Relaxed surfaces of Zr3Co2Zn (P4/mmm)

Miller indices refer to the conventional cell with roughly a = 3.2 Å, c = 9.8 Å. A slab's termination, or an adsorbate's site, needn't be the most stable one. Unless it was free, the lattice is the bulk crystal's, which may come from another functional.

A (001) slab (4 Co, 2 Zn and 6 Zr atoms, net moment 0.9 μB), relaxed in r2SCAN with the first 6 atoms held:
12
Lattice="3.2293 0 0 0 3.2293 0 0 0 33.0017" pbc="T T F"
Zr 0 0 12.435
Co 1.615 1.615 14.057
Zr 0 0 15.632
Zn 1.615 1.615 17.369
Zr 0 0 19.106
Co 1.615 1.615 20.682
Zn 1.615 1.615 7.455
Zr 0 0 9.203
Co 1.615 1.615 10.84
Zr 0 0 22.29
Co 1.615 1.615 23.951
Zr 0 0 25.422

A (103) slab (20 Co, 10 Zn and 30 Zr atoms), relaxed in r2SCAN with the first 12 atoms held:
60
Lattice="3.2293 0 0 0 27.6593 0 0 0 24.347" pbc="T T F"
Zr 0 4.544 12.109
Zr 0 18.374 12.109
Zr 0 0 12.173
Co 1.615 2.289 12.158
Zn 1.615 6.915 12.173
Zr 0 9.285 12.238
Co 1.615 11.541 12.189
Zr 0 13.83 12.173
Co 1.615 16.118 12.158
Zn 1.615 20.745 12.173
Zr 0 23.115 12.238
Co 1.615 25.371 12.189
Zr 0 8.933 7.413
Zr 0 22.763 7.413
Zn 1.615 11.448 7.534
Zn 1.615 25.278 7.534
Zr 0 0.192 7.562
Zr 0 4.534 7.552
Zr 0 14.021 7.562
Zr 0 18.364 7.552
Co 1.615 2.306 7.896
Co 1.615 6.853 7.868
Co 1.615 16.136 7.896
Co 1.615 20.683 7.868
Co 1.615 4.566 9.801
Zr 0 6.815 9.85
Zn 1.615 9.188 9.774
Co 1.615 13.826 9.801
Co 1.615 18.395 9.801
Zr 0 20.645 9.85
Zn 1.615 23.017 9.774
Co 1.615 27.656 9.801
Zr 0 2.29 9.918
Zr 0 11.574 9.9
Zr 0 16.12 9.918
Zr 0 25.403 9.9
Zr 0 2.256 14.447
Zr 0 11.54 14.429
Zr 0 16.086 14.447
Zr 0 25.369 14.429
Co 1.615 0.003 14.546
Zr 0 7.015 14.497
Co 1.615 9.264 14.546
Co 1.615 13.833 14.546
Zr 0 20.844 14.497
Co 1.615 23.094 14.546
Zn 1.615 4.642 14.573
Zn 1.615 18.472 14.573
Co 1.615 6.976 16.479
Co 1.615 11.523 16.451
Co 1.615 20.806 16.479
Co 1.615 25.353 16.451
Zn 1.615 2.382 16.813
Zr 0 9.295 16.795
Zr 0 13.638 16.784
Zn 1.615 16.211 16.813
Zr 0 23.125 16.795
Zr 0 27.468 16.784
Zr 0 4.896 16.934
Zr 0 18.726 16.934

A (102) slab (16 Co, 8 Zn and 24 Zr atoms, net moment 0.9 μB), relaxed in r2SCAN with the first 18 atoms held:
48
Lattice="3.2293 0 0 0 23.5895 0 0 0 25.8086" pbc="T T F"
Co 1.615 0.473 11.09
Co 1.615 12.268 11.09
Zr 0 10.026 11.553
Zr 0 21.821 11.553
Co 1.615 7.785 12.016
Co 1.615 19.58 12.016
Zr 0 5.582 12.504
Zr 0 17.377 12.504
Zn 1.615 3.245 12.904
Zn 1.615 15.04 12.904
Zr 0 0.907 13.304
Zr 0 12.702 13.304
Co 1.615 10.5 13.793
Co 1.615 22.294 13.793
Zr 0 8.258 14.255
Zr 0 20.053 14.255
Co 1.615 6.017 14.718
Co 1.615 17.811 14.718
Zr 0 15.562 7.72
Zn 1.615 17.984 7.667
Zr 0 3.854 7.887
Zr 0 0.047 8.848
Co 1.615 2.255 8.805
Zr 0 11.794 8.835
Co 1.615 13.992 8.79
Co 1.615 9.665 9.589
Co 1.615 21.512 9.552
Zr 0 7.496 9.676
Zr 0 19.278 9.665
Zn 1.615 5.094 9.97
Zn 1.615 16.777 10.036
Zr 0 2.72 10.715
Zr 0 14.472 10.684
Zr 0 3.813 15.124
Zr 0 15.564 15.094
Zn 1.615 1.507 15.772
Zn 1.615 13.19 15.838
Zr 0 10.789 16.133
Zr 0 22.596 16.143
Co 1.615 8.62 16.219
Co 1.615 20.363 16.256
Co 1.615 4.293 17.018
Zr 0 6.49 16.974
Co 1.615 16.03 17.004
Zr 0 18.238 16.96
Zr 0 14.43 17.922
Zn 1.615 0.301 18.141
Zr 0 2.723 18.089

A (110) slab (20 Co, 10 Zn and 30 Zr atoms), relaxed in r2SCAN:
60
Lattice="4.567 0 0 0 19.7385 0 0 0 24.1339" pbc="T T F"
Zr 0 0 7.492
Zr 0 3.088 7.462
Zn 2.283 4.935 7.547
Zr 0 6.781 7.462
Zr 0 9.869 7.492
Zr 0 12.957 7.462
Zn 2.283 14.804 7.547
Zr 0 16.651 7.462
Co 2.283 1.626 7.767
Co 2.283 8.244 7.767
Co 2.283 11.495 7.767
Co 2.283 18.113 7.767
Co 0 1.627 9.737
Zn 0 4.935 9.69
Co 0 8.242 9.737
Co 0 11.496 9.737
Zn 0 14.804 9.69
Co 0 18.111 9.737
Zr 2.283 0 9.808
Zr 2.283 3.198 9.785
Zr 2.283 6.672 9.785
Zr 2.283 9.869 9.808
Zr 2.283 13.067 9.785
Zr 2.283 16.541 9.785
Zr 0 0 12.067
Co 2.283 1.63 12.067
Zr 0 3.228 12.067
Zn 2.283 4.935 12.067
Zr 0 6.641 12.067
Co 2.283 8.239 12.067
Zr 0 9.869 12.067
Co 2.283 11.499 12.067
Zr 0 13.097 12.067
Zn 2.283 14.804 12.067
Zr 0 16.51 12.067
Co 2.283 18.109 12.067
Zr 2.283 0 14.326
Zr 2.283 3.198 14.349
Zr 2.283 6.672 14.349
Zr 2.283 9.869 14.326
Zr 2.283 13.067 14.349
Zr 2.283 16.541 14.349
Co 0 1.627 14.397
Zn 0 4.935 14.444
Co 0 8.242 14.397
Co 0 11.496 14.397
Zn 0 14.804 14.444
Co 0 18.111 14.397
Co 2.283 1.626 16.367
Co 2.283 8.244 16.367
Co 2.283 11.495 16.367
Co 2.283 18.113 16.367
Zr 0 0 16.642
Zn 2.283 4.935 16.587
Zr 0 9.869 16.642
Zn 2.283 14.804 16.587
Zr 0 3.088 16.672
Zr 0 6.781 16.672
Zr 0 12.957 16.672
Zr 0 16.651 16.672
